Relaxed structures from a DFT study of interstitial Na at the double Shockley stacking fault (6,2) on (0001) in SiC (P63mc); 4H polytype

They can include metastable forms, forms that only their symmetry keeps from distorting, and reference structures, such as a clean host or a free molecule. Many lattices were held, and may come from another functional. Learned potentials proposed many of the starting structures, and made any amorphous part.

A periodic cell with the fault and a point defect at one site (144 C, 1 Na and 144 Si atoms, charge +1), relaxed in r2SCAN:
289
Lattice="9.2277 -5.3276 0 0 10.6552 0 -1.538 0.8879 30.1994" pbc="T T T"
Si 4.614 -2.664 0
Si 7.69 -2.664 0
Si 0 0 0
Si 3.076 0 0
Si 6.152 0 0
Si 1.538 2.664 0
Si 4.614 2.664 0
Si 7.689 2.664 0
Si 0 5.328 0
Si 3.076 5.327 0
Si 6.152 5.328 0
Si 1.538 7.992 0
C 4.614 -2.664 1.886
C 7.69 -2.664 1.886
C 0 0 1.886
C 3.076 0 1.887
C 6.152 0 1.886
C 1.538 2.664 1.887
C 4.614 2.664 1.887
C 7.69 2.664 1.886
C 0 5.328 1.886
C 3.076 5.327 1.886
C 6.152 5.327 1.886
C 1.538 7.992 1.886
Si 7.69 -4.44 2.511
Si 3.076 -1.776 2.512
Si 6.152 -1.776 2.511
Si 1.538 0.888 2.513
Si 4.614 0.888 2.513
Si 7.69 0.888 2.511
Si 0 3.552 2.512
Si 3.076 3.552 2.513
Si 6.152 3.552 2.512
Si 1.538 6.216 2.511
Si 4.614 6.216 2.511
Si 0 8.879 2.511
C 7.689 -4.44 4.405
C 3.075 -1.775 4.407
C 6.152 -1.776 4.405
C 1.537 0.888 4.408
C 4.614 0.888 4.408
C 7.69 0.888 4.405
C 0 3.552 4.407
C 3.075 3.552 4.408
C 6.151 3.552 4.407
C 1.538 6.217 4.405
C 4.613 6.217 4.405
C -0.001 8.88 4.405
Si 4.614 -2.663 5.021
Si 7.689 -2.664 5.021
Si 3.075 0 5.024
Si 6.152 0 5.022
Si 1.537 2.664 5.024
Si 4.613 2.664 5.024
Si 7.689 2.663 5.021
Si 0 5.329 5.021
Si 3.075 5.329 5.022
Si 6.15 5.329 5.021
Si 1.536 7.992 5.021
Si -0.002 10.655 5.022
C 4.615 -2.662 6.911
C 7.689 -2.666 6.911
C 3.075 0 6.916
C 6.154 -0.001 6.913
C 1.537 2.665 6.916
C 4.613 2.665 6.916
C 7.689 2.662 6.911
C 0.001 5.33 6.911
C 3.075 5.332 6.913
C 6.149 5.329 6.911
C 1.535 7.993 6.911
C -0.004 10.654 6.913
Si 6.151 -3.551 7.538
Si 4.615 -0.888 7.534
Si 7.696 -0.891 7.531
Si -0.002 1.775 7.534
Si 3.075 1.776 7.539
Si 6.152 1.775 7.534
Si 1.538 4.443 7.534
Si 4.612 4.442 7.534
Si 7.682 4.436 7.531
Si -0.001 7.104 7.538
Si 3.075 7.112 7.531
Si 1.535 9.767 7.534
C 6.151 -3.552 9.438
C 4.62 -0.887 9.433
C 7.706 -0.898 9.426
C -0.003 1.769 9.433
C 3.075 1.776 9.439
C 6.154 1.769 9.433
C 1.542 4.446 9.433
C 4.609 4.446 9.433
C 7.672 4.43 9.426
C -0.001 7.104 9.438
C 3.075 7.124 9.427
C 1.53 9.768 9.433
Si 3.075 -0.005 10.045
Si 6.175 -0.013 10.02
Si 1.533 2.667 10.045
Si 4.618 2.667 10.045
Si 3.075 5.355 10.02
Si -0.024 10.642 10.02
Si 4.618 -2.658 10.057
Si 7.692 -2.67 10.056
Si 7.687 2.657 10.057
Si 0.006 5.329 10.057
Si 6.144 5.329 10.057
Si 1.533 7.997 10.057
C 6.25 -0.057 11.913
C 3.076 -0.025 11.933
C 1.517 2.676 11.934
C 4.635 2.676 11.934
C 3.076 5.44 11.914
C -0.098 10.598 11.913
C 7.698 -2.681 11.953
C 4.624 -2.649 11.953
C 7.681 2.647 11.953
C 0.018 5.328 11.953
C 6.133 5.328 11.953
C 1.528 8.006 11.953
Si 1.359 0.784 12.508
Si 4.793 0.785 12.508
Si 3.076 3.757 12.508
Si 6.174 -1.808 12.589
Si 7.729 0.884 12.589
Si -0.006 3.555 12.587
Si 6.158 3.555 12.587
Si 7.651 6.212 12.589
Si 1.522 6.25 12.589
Si 4.63 6.25 12.589
Si -0.022 8.847 12.589
Si 3.076 8.872 12.587
Na 3.076 1.773 13.229
C 3.076 -1.774 14.478
C 6.158 -1.78 14.475
C 1.511 0.872 14.501
C 4.641 0.872 14.501
C 7.696 0.884 14.475
C 0.002 3.55 14.478
C 3.076 3.582 14.501
C 6.151 3.55 14.478
C 1.538 6.222 14.476
C 4.615 6.222 14.475
C 7.684 6.212 14.476
C -0.006 8.875 14.475
Si 6.152 -3.552 15.114
Si 4.621 -0.901 15.12
Si 7.693 -0.89 15.112
Si -0.014 1.776 15.121
Si 6.167 1.776 15.121
Si 7.687 4.437 15.113
Si 1.53 4.451 15.121
Si 4.622 4.451 15.121
Si 0 7.103 15.114
Si 3.076 7.106 15.113
Si 1.532 9.754 15.121
Si 3.076 1.776 15.337
C 6.153 -3.552 16.997
C 4.613 -0.892 17.006
C 7.689 -0.887 16.997
C -0.001 1.778 17.006
C 6.155 1.778 17.006
C 1.535 4.439 17.006
C 4.618 4.439 17.006
C 7.693 4.44 16.997
C 0.001 7.103 16.997
C 3.077 7.1 16.997
C 1.54 9.763 17.006
C 3.077 1.775 17.122
Si 7.686 -2.661 17.635
Si 0 -0.001 17.636
Si 6.153 -0.001 17.635
Si 7.695 2.666 17.635
Si -0.004 5.329 17.635
Si 3.077 5.327 17.636
Si 6.157 5.329 17.635
Si 1.539 7.986 17.635
Si 4.614 7.986 17.635
Si 3.077 -0.031 17.671
Si 1.513 2.678 17.671
Si 4.641 2.678 17.671
C 7.689 -2.663 19.516
C 0.001 0 19.516
C 3.077 -0.009 19.537
C 6.152 0 19.516
C 1.531 2.668 19.537
C 4.622 2.667 19.537
C 7.693 2.665 19.516
C -0.002 5.328 19.516
C 3.077 5.326 19.516
C 6.155 5.328 19.516
C 1.539 7.988 19.516
C 4.614 7.988 19.516
Si 7.691 -4.438 20.148
Si 6.151 -1.777 20.148
Si 7.69 0.889 20.148
Si 1.537 6.214 20.148
Si 4.616 6.214 20.148
Si 0.002 8.879 20.148
Si 1.536 0.886 20.156
Si 4.617 0.886 20.156
Si -0.007 3.556 20.157
Si 3.076 3.555 20.156
Si 6.16 3.555 20.157
Si 3.077 8.87 20.157
C 7.69 -4.439 22.028
C 6.15 -1.776 22.028
C 1.537 0.888 22.033
C 4.614 0.888 22.033
C 7.689 0.889 22.028
C -0.004 3.554 22.033
C 3.076 3.553 22.033
C 6.155 3.554 22.033
C 1.537 6.215 22.028
C 4.614 6.215 22.028
C 0.001 8.88 22.028
C 3.076 8.876 22.033
Si 6.152 -3.552 22.662
Si 4.613 -0.889 22.665
Si 7.687 -0.886 22.665
Si -0.001 1.777 22.665
Si 3.076 1.776 22.665
Si 6.153 1.777 22.665
Si 1.536 4.44 22.665
Si 4.615 4.44 22.665
Si 7.692 4.441 22.665
Si 0 7.104 22.662
Si 3.076 7.101 22.664
Si 1.538 9.766 22.665
C 6.151 -3.552 24.55
C 0 7.104 24.55
C 1.538 -0.888 24.551
C 4.613 -0.888 24.551
C 7.688 -0.887 24.551
C -0.001 1.776 24.551
C 3.075 1.776 24.551
C 6.152 1.776 24.551
C 1.537 4.44 24.551
C 4.614 4.44 24.551
C 7.69 4.441 24.551
C 3.075 7.102 24.551
Si 7.689 -4.439 25.176
Si 3.076 -1.777 25.176
Si 6.151 -1.776 25.176
Si 1.537 0.888 25.176
Si 4.614 0.888 25.176
Si 7.689 0.888 25.176
Si -0.001 3.552 25.176
Si 3.076 3.552 25.176
Si 6.152 3.552 25.176
Si 1.537 6.216 25.176
Si 4.614 6.215 25.176
Si 0 8.879 25.176
C 7.689 -4.439 27.058
C 3.075 -1.776 27.058
C 6.151 -1.776 27.058
C 1.537 0.888 27.058
C 4.613 0.888 27.058
C 7.689 0.888 27.058
C -0.001 3.552 27.058
C 3.075 3.552 27.058
C 6.152 3.552 27.058
C 1.537 6.216 27.058
C 4.614 6.216 27.058
C 0 8.879 27.058
Si 4.613 -2.664 27.688
Si 7.689 -2.664 27.688
Si 0 0 27.688
Si 3.075 0 27.688
Si 6.151 0 27.688
Si 1.537 2.664 27.688
Si 4.613 2.664 27.688
Si 7.689 2.664 27.688
Si 0 5.328 27.688
Si 3.075 5.328 27.688
Si 6.151 5.328 27.688
Si 1.538 7.991 27.688
C 4.614 -2.664 29.579
C 7.69 -2.664 29.579
C 0 0 29.579
C 3.076 0 29.579
C 6.152 0 29.579
C 1.538 2.664 29.579
C 4.614 2.664 29.579
C 7.69 2.664 29.579
C 0 5.328 29.579
C 3.076 5.328 29.579
C 6.152 5.328 29.579
C 1.538 7.991 29.579

A periodic cell with the fault and a point defect at one site (144 C, 1 Na and 144 Si atoms, charge +1), relaxed in r2SCAN:
289
Lattice="9.2277 -5.3276 0 0 10.6552 0 -1.538 0.8879 30.1994" pbc="T T T"
Si 4.614 -2.663 0.02
Si 7.69 -2.664 0.02
Si 0 0 0.02
Si 3.076 0 0.019
Si 6.152 0 0.02
Si 1.538 2.664 0.019
Si 4.614 2.664 0.02
Si 7.69 2.664 0.02
Si 0 5.328 0.02
Si 3.076 5.328 0.02
Si 6.152 5.328 0.02
Si 1.538 7.992 0.02
C 4.615 -2.663 1.901
C 7.691 -2.664 1.901
C 0.001 0 1.901
C 3.077 0 1.901
C 6.153 0 1.901
C 1.539 2.664 1.901
C 4.615 2.664 1.901
C 7.691 2.664 1.901
C 0.001 5.328 1.901
C 3.077 5.328 1.901
C 6.153 5.328 1.901
C 1.539 7.992 1.901
Si 7.691 -4.439 2.531
Si 3.077 -1.775 2.531
Si 6.153 -1.776 2.531
Si 1.539 0.888 2.531
Si 4.615 0.888 2.531
Si 7.691 0.888 2.531
Si 0.001 3.552 2.531
Si 3.077 3.552 2.531
Si 6.153 3.552 2.531
Si 1.539 6.216 2.531
Si 4.615 6.216 2.531
Si 0.001 8.88 2.531
C 7.691 -4.439 4.42
C 3.077 -1.776 4.42
C 6.153 -1.776 4.421
C 1.539 0.888 4.42
C 4.615 0.888 4.42
C 7.691 0.888 4.42
C 0.001 3.552 4.421
C 3.077 3.552 4.421
C 6.153 3.552 4.42
C 1.539 6.216 4.42
C 4.615 6.216 4.42
C 0.001 8.88 4.421
Si 4.615 -2.664 5.041
Si 7.691 -2.664 5.041
Si 0.001 0 5.041
Si 3.077 0 5.041
Si 6.153 0 5.041
Si 1.539 2.664 5.041
Si 4.615 2.664 5.041
Si 7.691 2.664 5.041
Si 0.001 5.328 5.041
Si 3.077 5.328 5.041
Si 6.153 5.328 5.041
Si 1.539 7.992 5.041
C 4.614 -2.664 6.926
C 7.69 -2.663 6.926
C 0 0 6.926
C 3.076 0 6.926
C 6.152 0.001 6.926
C 1.538 2.664 6.926
C 4.614 2.664 6.926
C 7.69 2.664 6.926
C 0 5.328 6.926
C 3.076 5.328 6.926
C 6.152 5.328 6.926
C 1.538 7.992 6.926
Si 6.152 -3.551 7.552
Si 1.538 -0.887 7.552
Si 4.615 -0.888 7.552
Si 7.69 -0.887 7.552
Si 0 1.776 7.552
Si 3.076 1.776 7.552
Si 6.152 1.776 7.553
Si 1.538 4.44 7.552
Si 4.614 4.44 7.552
Si 7.69 4.44 7.552
Si 0 7.105 7.552
Si 3.076 7.104 7.553
C 6.152 -3.552 9.445
C 1.539 -0.887 9.445
C 4.616 -0.889 9.445
C 7.69 -0.887 9.445
C 0 1.776 9.446
C 3.076 1.775 9.445
C 6.152 1.776 9.446
C 1.538 4.44 9.445
C 4.613 4.439 9.445
C 7.689 4.44 9.445
C 0 7.105 9.445
C 3.076 7.104 9.446
Si 4.615 -2.664 10.063
Si 7.69 -2.663 10.062
Si 0 0 10.062
Si 3.078 -0.001 10.061
Si 6.153 0 10.063
Si 1.539 2.664 10.062
Si 4.613 2.663 10.063
Si 7.69 2.665 10.063
Si 0 5.33 10.061
Si 3.075 5.327 10.063
Si 6.15 5.327 10.061
Si 1.539 7.993 10.063
C 3.081 -0.003 11.95
C 7.69 -2.664 11.952
C 0.001 -0.001 11.952
C 6.155 -0.001 11.953
C 1.539 2.663 11.952
C 4.613 2.661 11.954
C 7.69 2.666 11.954
C 0.001 5.332 11.95
C 3.074 5.327 11.954
C 6.148 5.325 11.95
C 1.539 7.993 11.954
C 4.616 7.989 11.953
Si 3.08 -1.778 12.571
Si 6.153 -1.776 12.572
Si 1.544 0.884 12.563
Si 4.618 0.885 12.571
Si 7.691 0.891 12.571
Si 6.149 3.55 12.571
Si 0.001 3.557 12.563
Si 3.077 3.551 12.572
Si 1.538 6.219 12.571
Si 4.611 6.213 12.571
Si 7.685 6.212 12.563
Si 0.001 8.879 12.572
C 3.084 -1.78 14.464
C 6.153 -1.777 14.468
C 1.548 0.881 14.454
C 4.621 0.882 14.464
C 7.692 0.894 14.464
C 6.146 3.547 14.464
C 0.001 3.561 14.454
C 3.077 3.55 14.468
C 1.539 6.222 14.464
C 4.609 6.21 14.464
C 7.682 6.209 14.454
C 0.001 8.879 14.468
Si 0.001 1.775 15.032
Si 4.617 -0.89 15.091
Si 7.69 -0.878 15.072
Si 3.088 1.77 15.072
Si 6.153 1.775 15.09
Si 4.614 4.438 15.091
Si 7.682 4.431 15.072
Si 1.541 4.45 15.072
Si 0.001 7.104 15.091
Si 3.077 7.102 15.09
Si 6.142 7.098 15.072
Si 1.549 9.759 15.072
C 0.001 1.774 16.886
C 4.614 -0.889 16.99
C 7.678 -0.855 16.969
C 3.113 1.768 16.969
C 6.153 1.774 16.987
C 4.616 4.439 16.99
C 7.667 4.411 16.969
C 1.551 4.473 16.969
C 0.001 7.101 16.99
C 3.077 7.102 16.987
C 6.117 7.096 16.969
C 1.562 9.738 16.969
Si 7.591 -2.607 17.532
Si 1.64 2.721 17.532
Si 0.001 10.538 17.533
Si 3.081 -0.004 17.617
Si 6.139 0.013 17.62
Si 7.686 2.644 17.62
Si 4.634 2.667 17.62
Si 0.001 5.331 17.617
Si 3.091 5.34 17.62
Si 6.148 5.324 17.617
Si 1.545 7.971 17.62
Si 4.596 7.995 17.62
Na 0.003 1.776 18.873
C 7.611 -2.619 19.549
C 3.109 -0.02 19.514
C 6.149 0.008 19.513
C 1.619 2.709 19.549
C 4.625 2.661 19.513
C 7.684 2.655 19.513
C 3.081 5.336 19.513
C 6.121 5.308 19.514
C 0.001 5.364 19.514
C 1.545 7.982 19.513
C 4.605 7.989 19.513
C 0.001 10.563 19.549
Si 6.107 -1.751 20.167
Si 1.636 0.831 20.23
Si 4.628 0.894 20.151
Si 7.678 0.895 20.151
Si 6.152 3.536 20.151
Si 3.123 3.577 20.167
Si 0.001 3.663 20.229
Si 1.551 6.222 20.151
Si 4.601 6.221 20.151
Si 7.594 6.159 20.229
Si 0.001 8.826 20.167
Si 3.077 8.863 20.151
C 6.141 -1.77 22.048
C 4.614 0.889 22.036
C 7.687 0.886 22.036
C 6.153 3.55 22.035
C 3.087 3.557 22.048
C 1.54 6.214 22.036
C 4.613 6.217 22.036
C 0 8.866 22.048
C 3.074 8.877 22.036
C 1.55 0.88 22.073
C 0 3.565 22.073
C 7.677 6.208 22.073
Si 4.606 -0.884 22.683
Si 7.675 -0.88 22.691
Si 0 1.775 22.683
Si 3.09 1.783 22.691
Si 6.151 1.775 22.677
Si 1.552 4.447 22.691
Si 4.621 4.443 22.683
Si 7.689 4.423 22.691
Si 0 7.094 22.683
Si 3.076 7.103 22.677
Si 6.137 7.111 22.691
Si 1.538 9.75 22.691
C 6.148 -3.549 24.57
C 4.609 -0.885 24.567
C 7.685 -0.887 24.57
C -0.001 1.776 24.563
C 3.079 1.779 24.571
C 6.151 1.776 24.563
C 1.541 4.441 24.57
C 4.618 4.442 24.567
C 7.69 4.435 24.57
C -0.001 7.098 24.567
C 3.075 7.103 24.563
C 1.536 9.763 24.57
Si 6.147 -1.774 25.199
Si 1.539 0.887 25.195
Si 4.615 0.889 25.198
Si 7.688 0.888 25.198
Si -0.001 3.553 25.195
Si 3.08 3.554 25.199
Si 6.152 3.55 25.198
Si 1.539 6.216 25.198
Si 4.612 6.216 25.198
Si 7.688 6.215 25.195
Si -0.001 8.874 25.199
Si 3.075 8.878 25.198
C 7.69 -4.44 27.072
C 3.076 -1.776 27.075
C 6.151 -1.775 27.075
C 1.538 0.888 27.072
C 4.614 0.888 27.075
C 7.689 0.889 27.075
C 0 3.552 27.072
C 3.077 3.553 27.075
C 6.152 3.551 27.075
C 1.538 6.216 27.075
C 4.613 6.216 27.075
C 0 8.878 27.075
Si 4.613 -2.664 27.71
Si 7.69 -2.664 27.707
Si 0 0 27.707
Si 3.076 0 27.708
Si 6.152 0 27.71
Si 1.538 2.664 27.707
Si 4.614 2.664 27.71
Si 7.689 2.664 27.71
Si 0 5.328 27.708
Si 3.076 5.328 27.71
Si 6.152 5.328 27.708
Si 1.538 7.991 27.71
C 4.614 -2.663 29.595
C 7.69 -2.664 29.593
C 0 0 29.593
C 3.076 0 29.594
C 6.152 0 29.595
C 1.538 2.664 29.593
C 4.614 2.664 29.595
C 7.69 2.664 29.595
C 0 5.328 29.594
C 3.076 5.328 29.595
C 6.152 5.328 29.594
C 1.538 7.992 29.595
